Relaxed surfaces of CuRhO2 (R-3m)

Miller indices refer to the conventional cell with roughly a = 3.1 Å, c = 17.0 Å. A slab's termination, or an adsorbate's site, needn't be the most stable one. Unless it was free, the lattice is the bulk crystal's, which may come from another functional.

A (01-12) slab (6 Cu, 12 O and 6 Rh atoms), relaxed in r2SCAN+rVV10:
24
Lattice="3.0698 0 0 0 5.9441 0 0 0 28.1142" pbc="T T F"
O 0 2.641 7.266
Rh 1.535 1.464 7.73
Cu 0 4.315 7.924
O 0 0.164 8.261
O 1.535 1.833 9.689
Cu 1.535 3.621 10.115
Rh 0 0.612 10.241
O 1.535 5.328 10.784
O 0 1.036 12.257
Cu 0 2.76 12.838
Rh 1.535 5.744 12.788
O 0 4.511 13.335
O 1.535 0.243 14.779
Cu 1.535 1.994 15.276
Rh 0 4.954 15.326
O 1.535 3.718 15.857
O 0 5.37 17.33
Rh 1.535 4.142 17.873
Cu 0 1.133 17.999
O 0 2.921 18.425
O 1.535 4.59 19.853
Cu 1.535 0.439 20.19
Rh 0 3.29 20.385
O 1.535 2.113 20.848

A (10-11) slab (12 Cu, 24 O and 12 Rh atoms), relaxed in r2SCAN+rVV10:
48
Lattice="3.0698 0 0 0 11.4851 0 0 0 30.1003" pbc="T T F"
O 1.535 2.942 7.205
O 0 9.825 7.583
Cu 0 0.155 7.806
Rh 0 2.514 8.197
Rh 1.535 8.944 8.484
O 0 7.983 9.511
O 1.535 2.242 9.576
Cu 1.535 0.434 9.86
Cu 0 6.226 9.994
O 1.535 10.088 10.12
O 0 4.442 10.166
Rh 1.535 3.54 11.083
Rh 0 9.229 11.122
O 0 2.632 12.118
O 1.535 8.376 12.151
Cu 0 0.837 12.415
Cu 1.535 6.57 12.404
O 1.535 4.774 12.71
O 0 10.52 12.722
Rh 0 3.9 13.728
Rh 1.535 9.647 13.744
O 1.535 3.033 14.765
O 0 8.768 14.766
Cu 1.535 1.236 15.047
Cu 0 6.969 15.053
O 0 5.171 15.336
O 1.535 10.921 15.335
Rh 1.535 4.304 16.372
Rh 0 10.042 16.356
O 0 3.43 17.391
O 1.535 9.169 17.378
Cu 0 1.634 17.696
Cu 1.535 7.368 17.686
O 0 11.313 17.95
O 1.535 5.572 17.982
Rh 0 4.664 19.017
Rh 1.535 10.46 18.978
O 1.535 3.762 19.935
O 0 9.601 19.98
Cu 1.535 1.979 20.106
Cu 0 7.771 20.24
O 0 5.962 20.524
O 1.535 0.221 20.589
Rh 0 10.745 21.617
Rh 1.535 5.69 21.903
Cu 1.535 8.049 22.294
O 1.535 9.864 22.517
O 0 5.262 22.896

A (11-20) slab (7 Cu, 14 O and 7 Rh atoms), relaxed in r2SCAN+rVV10:
28
Lattice="5.3171 0 0 1.7724 5.6737 0 0 0 23.5495" pbc="T T F"
Rh 3.545 2.837 7.233
O 5.262 1.785 7.268
O 1.828 3.888 7.268
Cu 0 0 7.486
Cu 2.659 0 8.693
O 2.634 1.83 8.706
Rh 0.886 2.837 8.674
O 4.455 3.843 8.706
Cu 0 0 10.24
O 5.309 1.818 10.25
Rh 3.545 2.837 10.245
O 1.78 3.856 10.25
Cu 2.659 0 11.775
O 2.659 1.826 11.775
Rh 0.886 2.837 11.775
O 4.431 3.848 11.775
Cu 0 0 13.309
O 5.309 1.818 13.3
Rh 3.545 2.837 13.305
O 1.78 3.856 13.3
O 2.634 1.83 14.844
O 4.455 3.843 14.844
Cu 2.659 0 14.857
Rh 0.886 2.837 14.876
Cu 0 0 16.063
O 5.262 1.785 16.281
Rh 3.545 2.837 16.316
O 1.828 3.888 16.281

A (11-23) slab (14 Cu, 28 O and 14 Rh atoms), relaxed in r2SCAN+rVV10:
56
Lattice="5.9441 0 0 1.5854 10.5154 0 0 0 24.7116" pbc="T T F"
O 4.607 6.65 7.445
Rh 4.683 8.702 7.407
O 3.244 0.146 7.52
Cu 6.115 5.903 8.036
Cu 4.922 0.068 8.188
O 1.802 5.285 8.418
O 2.32 10.395 8.523
Rh 2.132 1.345 8.635
Rh 3.071 6.813 8.646
O 3.374 2.91 8.923
O 4.176 8.35 9.248
Cu 5.058 2.683 9.5
O 0.914 2.57 9.84
Cu 5.91 8.085 9.757
Rh 2.222 4.132 10.019
O 1.736 7.791 9.962
Rh 2.866 9.46 10.183
O 2.509 0.535 10.404
O 3.473 5.732 10.36
Cu 4.286 0.343 10.816
Cu 5.239 5.524 10.783
O 1.022 5.216 11.318
O 0.048 0.044 11.377
Rh 1.327 1.62 11.627
Rh 2.245 6.813 11.619
O 2.629 3.167 11.817
O 3.396 8.486 11.928
Cu 4.359 2.928 12.356
Cu 5.151 8.185 12.356
O 6.906 7.885 12.784
O 6.088 2.689 12.894
Rh 1.446 4.235 13.084
Rh 2.113 9.558 13.093
O 2.726 5.811 13.335
O 1.752 0.639 13.393
Cu 3.478 0.331 13.929
Cu 4.431 5.512 13.895
O 6.208 5.32 14.308
O 5.244 0.123 14.352
Rh 1.493 6.911 14.528
Rh 0.551 1.723 14.693
O 2.623 8.58 14.75
O 1.86 3.286 14.872
Cu 4.392 8.286 14.954
Cu 3.66 3.172 15.211
O 6.127 8.021 15.464
O 5.344 2.946 15.788
Rh 6.586 4.51 16.076
Rh 7.232 9.558 16.066
O 2.038 5.975 16.189
O 0.971 0.571 16.294
Cu 3.795 5.787 16.523
Cu 4.188 10.468 16.675
O 5.473 5.709 17.191
Rh 5.62 7.669 17.305
O 5.696 9.721 17.266
